Relaxed structures from a DFT study of these cases:
- Ru in place of one Cu atom in the top plane of the Cu(110) surface
- Ru in place of one Cu atom 1.2 Å below the Cu(110) surface
- Ru in place of one Cu atom 2.5 Å below the Cu(110) surface
- Ru in place of one Cu atom 3.7 Å below the Cu(110) surface

They can include metastable forms, forms that only their symmetry keeps from distorting, and reference structures, such as a clean host or a free molecule. Many lattices were held, and may come from another functional. Learned potentials proposed many of the starting structures, and made any amorphous part.

A slab (53 Cu and 1 Ru atoms), relaxed in rev-vdW-DF2 with the first 18 atoms held:
54
Lattice="7.6515 0 0 -2.5505 7.2139 0 0 0 23.7" pbc="T T F"
Cu 0 0 5.5
Cu 3.401 1.202 5.5
Cu -0.85 2.405 5.5
Cu 2.551 3.607 5.5
Cu -1.7 4.809 5.5
Cu 1.7 6.012 5.5
Cu 5.526 0.601 6.775
Cu 1.275 1.803 6.775
Cu 4.676 3.006 6.775
Cu 0.425 4.208 6.775
Cu 3.826 5.41 6.775
Cu -0.425 6.613 6.775
Cu 0 0 8.05
Cu 3.401 1.202 8.05
Cu -0.85 2.405 8.05
Cu 2.551 3.607 8.05
Cu -1.7 4.809 8.05
Cu 1.7 6.012 8.05
Cu 5.528 0.603 9.327
Cu 1.275 1.804 9.325
Cu 4.678 3.006 9.328
Cu 0.423 4.207 9.328
Cu 3.826 5.409 9.325
Cu -0.427 6.61 9.327
Cu 0 0 10.609
Cu 3.402 1.204 10.604
Cu -0.851 2.405 10.614
Cu 2.551 3.607 10.607
Cu -1.699 4.808 10.614
Cu 1.699 6.009 10.604
Cu 5.526 0.602 11.879
Cu 1.272 1.803 11.88
Cu 4.681 3.007 11.891
Cu 0.42 4.206 11.892
Cu 3.83 5.41 11.88
Cu -0.425 6.61 11.879
Cu 3.404 1.202 13.146
Cu 2.551 3.607 13.147
Cu 1.698 6.011 13.146
Cu 0 -0.001 13.152
Cu -0.848 2.405 13.166
Cu 5.949 4.807 13.166
Cu 5.513 0.605 14.466
Cu 1.283 1.81 14.462
Cu 4.678 3.004 14.475
Cu 0.423 4.209 14.474
Cu 3.818 5.403 14.464
Cu -0.412 6.608 14.465
Cu 3.385 1.199 15.627
Cu 2.55 3.607 15.625
Cu 1.715 6.014 15.627
Ru 0 0 15.657
Cu -0.852 2.414 15.663
Cu -1.697 4.8 15.663

A slab (53 Cu and 1 Ru atoms), relaxed in rev-vdW-DF2 with the first 18 atoms held:
54
Lattice="7.6515 0 0 -2.5505 7.2139 0 0 0 23.7" pbc="T T F"
Cu 0 0 5.5
Cu 3.401 1.202 5.5
Cu -0.85 2.405 5.5
Cu 2.551 3.607 5.5
Cu -1.7 4.809 5.5
Cu 1.7 6.012 5.5
Cu 5.526 0.601 6.775
Cu 1.275 1.803 6.775
Cu 4.676 3.006 6.775
Cu 0.425 4.208 6.775
Cu 3.826 5.41 6.775
Cu -0.425 6.613 6.775
Cu 0 0 8.05
Cu 3.401 1.202 8.05
Cu -0.85 2.405 8.05
Cu 2.551 3.607 8.05
Cu -1.7 4.809 8.05
Cu 1.7 6.012 8.05
Cu 5.526 0.601 9.328
Cu 1.278 1.803 9.332
Cu 4.676 3.005 9.327
Cu 0.425 4.209 9.326
Cu 3.826 5.41 9.327
Cu -0.427 6.612 9.332
Cu 3.399 1.202 10.614
Cu -0.844 2.405 10.604
Cu 2.55 3.605 10.611
Cu -1.7 4.81 10.611
Cu 1.696 6.012 10.604
Cu -2.549 7.213 10.614
Cu 5.527 0.601 11.883
Cu 1.277 1.799 11.901
Cu 4.678 3.001 11.885
Cu 0.426 4.208 11.88
Cu 3.824 5.413 11.886
Cu -0.426 6.615 11.901
Cu 6.793 2.392 13.15
Cu 3.4 1.201 13.166
Cu 2.57 3.605 13.158
Cu 5.933 4.809 13.159
Cu 1.71 6.023 13.15
Cu -2.549 7.213 13.166
Cu 5.527 0.6 14.472
Cu 1.279 1.793 14.499
Cu 4.683 3.003 14.478
Ru 0.426 4.208 14.488
Cu 3.82 5.41 14.478
Cu -0.427 6.621 14.5
Cu 3.423 1.207 15.649
Cu 5.081 7.207 15.649
Cu 6.785 2.392 15.679
Cu 2.572 3.601 15.683
Cu 5.932 4.812 15.683
Cu 1.719 6.022 15.68

A slab (53 Cu and 1 Ru atoms), relaxed in rev-vdW-DF2 with the first 18 atoms held:
54
Lattice="7.6515 0 0 -2.5505 7.2139 0 0 0 23.7" pbc="T T F"
Cu 0 0 5.5
Cu 3.401 1.202 5.5
Cu -0.85 2.405 5.5
Cu 2.551 3.607 5.5
Cu -1.7 4.809 5.5
Cu 1.7 6.012 5.5
Cu 5.526 0.601 6.775
Cu 1.275 1.803 6.775
Cu 4.676 3.006 6.775
Cu 0.425 4.208 6.775
Cu 3.826 5.41 6.775
Cu -0.425 6.613 6.775
Cu 0 0 8.05
Cu 3.401 1.202 8.05
Cu -0.85 2.405 8.05
Cu 2.551 3.607 8.05
Cu -1.7 4.809 8.05
Cu 1.7 6.012 8.05
Cu 5.526 0.604 9.324
Cu 1.272 1.803 9.321
Cu 4.679 3.005 9.329
Cu 0.422 4.209 9.329
Cu 3.829 5.411 9.321
Cu -0.425 6.61 9.324
Cu 0 0 10.602
Cu 3.397 1.203 10.598
Cu -0.849 2.405 10.608
Cu 2.551 3.607 10.597
Cu 5.95 4.808 10.608
Cu 1.704 6.011 10.598
Cu 5.506 0.604 11.872
Cu 1.285 1.815 11.876
Cu 4.67 3.004 11.881
Cu 0.431 4.21 11.881
Cu 3.816 5.4 11.876
Cu -0.405 6.609 11.872
Cu -0.856 2.425 13.145
Cu 5.957 4.79 13.145
Ru 0 0 13.182
Cu 3.397 1.202 13.151
Cu 2.55 3.607 13.154
Cu 1.704 6.012 13.151
Cu 5.509 0.6 14.48
Cu 1.285 1.817 14.487
Cu 4.67 3.001 14.466
Cu 0.431 4.213 14.467
Cu 3.816 5.397 14.486
Cu -0.408 6.614 14.48
Cu 3.403 1.203 15.634
Cu -0.854 2.423 15.621
Cu 2.551 3.607 15.642
Cu 5.954 4.791 15.621
Cu 1.698 6.011 15.634
Cu 0 0 15.674

A slab (53 Cu and 1 Ru atoms), relaxed in rev-vdW-DF2 with the first 18 atoms held:
54
Lattice="7.6515 0 0 -2.5505 7.2139 0 0 0 23.7" pbc="T T F"
Cu 0 0 5.5
Cu 3.401 1.202 5.5
Cu -0.85 2.405 5.5
Cu 2.551 3.607 5.5
Cu -1.7 4.809 5.5
Cu 1.7 6.012 5.5
Cu 5.526 0.601 6.775
Cu 1.275 1.803 6.775
Cu 4.676 3.006 6.775
Cu 0.425 4.208 6.775
Cu 3.826 5.41 6.775
Cu -0.425 6.613 6.775
Cu 0 0 8.05
Cu 3.401 1.202 8.05
Cu -0.85 2.405 8.05
Cu 2.551 3.607 8.05
Cu -1.7 4.809 8.05
Cu 1.7 6.012 8.05
Cu 5.528 0.601 9.33
Cu 1.275 1.803 9.311
Cu 4.674 3.006 9.33
Cu 0.427 4.212 9.333
Cu 3.826 5.41 9.323
Cu -0.427 6.609 9.333
Cu 3.42 1.196 10.607
Cu 6.782 2.411 10.607
Cu 2.559 3.619 10.6
Cu 5.948 4.806 10.612
Cu 1.703 6.014 10.612
Cu 5.093 7.201 10.6
Cu 5.533 0.603 11.896
Ru 1.275 1.803 11.889
Cu 4.669 3.004 11.896
Cu 0.421 4.223 11.898
Cu 3.826 5.41 11.896
Cu -0.421 6.598 11.898
Cu 3.423 1.2 13.183
Cu 6.779 2.407 13.183
Cu 2.564 3.621 13.182
Cu 5.942 4.804 13.165
Cu 1.71 6.016 13.165
Cu 5.088 7.2 13.182
Cu 5.532 0.604 14.502
Cu 1.275 1.803 14.494
Cu 4.67 3.002 14.502
Cu 0.427 4.208 14.475
Cu 3.826 5.41 14.503
Cu -0.427 6.612 14.475
Cu -1.688 4.811 15.639
Cu 1.689 6.01 15.639
Cu 0.015 0.006 15.668
Cu 3.386 1.198 15.664
Cu -0.835 2.408 15.664
Cu 2.536 3.601 15.668
